Relaxed structures from a DFT study of cyclo[CH(O)CHCH2CH2CHCH] adsorbed on Ir(111)

They can include metastable forms and reference structures, such as a clean host or a free molecule. Learned potentials proposed many of the starting structures, and made any amorphous part.

A slab (C6H8Ir96O), relaxed in rev-vdW-DF2 with the first 64 atoms held:
111
Lattice="10.9144 0 0 -5.4572 9.4522 0 0 0 27.5" pbc="T T F"
Ir 1.364 0.788 6
Ir 4.093 0.788 6
Ir 6.822 0.788 6
Ir 9.55 0.788 6
Ir 0 3.151 6
Ir 2.729 3.151 6
Ir 5.457 3.151 6
Ir 8.186 3.151 6
Ir -1.364 5.514 6
Ir 1.364 5.514 6
Ir 4.093 5.514 6
Ir 6.822 5.514 6
Ir -2.729 7.877 6
Ir 0 7.877 6
Ir 2.729 7.877 6
Ir 5.457 7.877 6
Ir 0 0 8.228
Ir 2.729 0 8.228
Ir 5.457 0 8.228
Ir 8.186 0 8.228
Ir -1.364 2.363 8.228
Ir 1.364 2.363 8.228
Ir 4.093 2.363 8.228
Ir 6.822 2.363 8.228
Ir -2.729 4.726 8.228
Ir 0 4.726 8.228
Ir 2.729 4.726 8.228
Ir 5.457 4.726 8.228
Ir -4.093 7.089 8.228
Ir -1.364 7.089 8.228
Ir 1.364 7.089 8.228
Ir 4.093 7.089 8.228
Ir 0 1.575 10.456
Ir 2.729 1.575 10.456
Ir 5.457 1.575 10.456
Ir 8.186 1.575 10.456
Ir -1.364 3.938 10.456
Ir 1.364 3.938 10.456
Ir 4.093 3.938 10.456
Ir 6.822 3.938 10.456
Ir -2.729 6.301 10.456
Ir 0 6.301 10.456
Ir 2.729 6.301 10.456
Ir 5.457 6.301 10.456
Ir -4.093 8.665 10.456
Ir -1.364 8.665 10.456
Ir 1.364 8.665 10.456
Ir 4.093 8.665 10.456
Ir 1.364 0.788 12.684
Ir 4.093 0.788 12.684
Ir 6.822 0.788 12.684
Ir 9.55 0.788 12.684
Ir 0 3.151 12.684
Ir 2.729 3.151 12.684
Ir 5.457 3.151 12.684
Ir 8.186 3.151 12.684
Ir -1.364 5.514 12.684
Ir 1.364 5.514 12.684
Ir 4.093 5.514 12.684
Ir 6.822 5.514 12.684
Ir -2.729 7.877 12.684
Ir 0 7.877 12.684
Ir 2.729 7.877 12.684
Ir 5.457 7.877 12.684
Ir -1.358 2.358 14.89
Ir 1.369 2.364 14.891
Ir 4.094 2.376 14.896
Ir 6.822 2.368 14.896
Ir -2.729 4.731 14.886
Ir 0.008 4.729 14.889
Ir 2.743 4.743 14.913
Ir 5.456 4.741 14.905
Ir -1.363 7.087 14.899
Ir 1.387 7.08 14.914
Ir 6.8 7.068 14.932
Ir -2.737 9.444 14.889
Ir 0.01 9.44 14.891
Ir 2.749 9.432 14.919
Ir 5.443 9.423 14.93
Ir 4.098 7.078 14.967
Ir 0.023 1.597 17.07
Ir 2.732 1.564 17.075
Ir 5.468 1.559 17.068
Ir 8.186 1.6 17.063
Ir -1.347 3.933 17.078
Ir 1.362 3.934 17.074
Ir 4.1 3.902 17.061
Ir 6.859 3.915 17.062
Ir -2.691 6.292 17.077
Ir -0.006 6.29 17.076
Ir -4.049 8.672 17.067
Ir -1.361 8.665 17.078
Ir 1.33 8.677 17.064
Ir 4.094 8.714 17.133
Ir 2.709 6.3 17.203
Ir 5.5 6.276 17.332
H 4.197 3.705 19.038
O 3.889 8.748 19.101
C 2.85 6.53 19.321
C 5.5 5.455 19.4
C 5.343 6.869 19.409
H 6.5 5.057 19.601
H 1.898 7.003 19.615
C 3.992 7.484 19.706
H 6.199 7.498 19.682
C 4.364 4.542 19.801
H 2.198 4.543 19.919
C 3.037 5.235 20.101
H 4.699 3.929 20.659
H 3.931 7.674 20.804
H 3.011 5.485 21.181

A slab (C6H8Ir96O), relaxed in rev-vdW-DF2 with the first 64 atoms held:
111
Lattice="10.9144 0 0 -5.4572 9.4522 0 0 0 27.5" pbc="T T F"
Ir 1.364 0.788 6
Ir 4.093 0.788 6
Ir 6.822 0.788 6
Ir 9.55 0.788 6
Ir 0 3.151 6
Ir 2.729 3.151 6
Ir 5.457 3.151 6
Ir 8.186 3.151 6
Ir -1.364 5.514 6
Ir 1.364 5.514 6
Ir 4.093 5.514 6
Ir 6.822 5.514 6
Ir -2.729 7.877 6
Ir 0 7.877 6
Ir 2.729 7.877 6
Ir 5.457 7.877 6
Ir 0 0 8.228
Ir 2.729 0 8.228
Ir 5.457 0 8.228
Ir 8.186 0 8.228
Ir -1.364 2.363 8.228
Ir 1.364 2.363 8.228
Ir 4.093 2.363 8.228
Ir 6.822 2.363 8.228
Ir -2.729 4.726 8.228
Ir 0 4.726 8.228
Ir 2.729 4.726 8.228
Ir 5.457 4.726 8.228
Ir -4.093 7.089 8.228
Ir -1.364 7.089 8.228
Ir 1.364 7.089 8.228
Ir 4.093 7.089 8.228
Ir 0 1.575 10.456
Ir 2.729 1.575 10.456
Ir 5.457 1.575 10.456
Ir 8.186 1.575 10.456
Ir -1.364 3.938 10.456
Ir 1.364 3.938 10.456
Ir 4.093 3.938 10.456
Ir 6.822 3.938 10.456
Ir -2.729 6.301 10.456
Ir 0 6.301 10.456
Ir 2.729 6.301 10.456
Ir 5.457 6.301 10.456
Ir -4.093 8.665 10.456
Ir -1.364 8.665 10.456
Ir 1.364 8.665 10.456
Ir 4.093 8.665 10.456
Ir 1.364 0.788 12.684
Ir 4.093 0.788 12.684
Ir 6.822 0.788 12.684
Ir 9.55 0.788 12.684
Ir 0 3.151 12.684
Ir 2.729 3.151 12.684
Ir 5.457 3.151 12.684
Ir 8.186 3.151 12.684
Ir -1.364 5.514 12.684
Ir 1.364 5.514 12.684
Ir 4.093 5.514 12.684
Ir 6.822 5.514 12.684
Ir -2.729 7.877 12.684
Ir 0 7.877 12.684
Ir 2.729 7.877 12.684
Ir 5.457 7.877 12.684
Ir 2.743 0.027 14.935
Ir 5.46 0.011 14.906
Ir -1.358 2.365 14.894
Ir 1.405 2.351 14.938
Ir 4.111 2.366 14.934
Ir 6.824 2.37 14.907
Ir 0.002 4.717 14.896
Ir 2.743 4.716 14.909
Ir 5.465 4.707 14.922
Ir 8.17 4.707 14.911
Ir -1.37 7.091 14.895
Ir 1.361 7.087 14.893
Ir 4.099 7.077 14.893
Ir 6.826 7.079 14.899
Ir -5.445 9.451 14.895
Ir 2.729 9.451 14.891
Ir 8.232 1.542 17.06
Ir -0.002 1.563 17.078
Ir 5.494 1.561 17.123
Ir -1.363 3.933 17.077
Ir 1.329 3.959 17.066
Ir 4.062 3.994 17.136
Ir -2.727 6.292 17.08
Ir 0 6.295 17.077
Ir 2.717 6.327 17.064
Ir 5.472 6.315 17.08
Ir -1.348 8.619 17.073
Ir 1.379 8.649 17.073
Ir -4.091 8.651 17.078
Ir 4.11 8.653 17.076
Ir 2.749 1.566 17.189
Ir 6.824 3.909 17.221
O 3.055 1.635 19.143
C 5.501 2.05 19.176
C 6.524 3.162 19.252
C 3.853 3.934 19.251
H 4.869 5.84 19.448
H 7.518 2.745 19.484
H 2.802 4.183 19.472
C 4.09 2.469 19.629
H 5.829 1.129 19.687
C 4.789 4.879 20.002
C 6.181 4.279 20.226
H 6.959 5.057 20.215
H 4.029 2.37 20.739
H 4.336 5.144 20.976
H 6.214 3.82 21.235
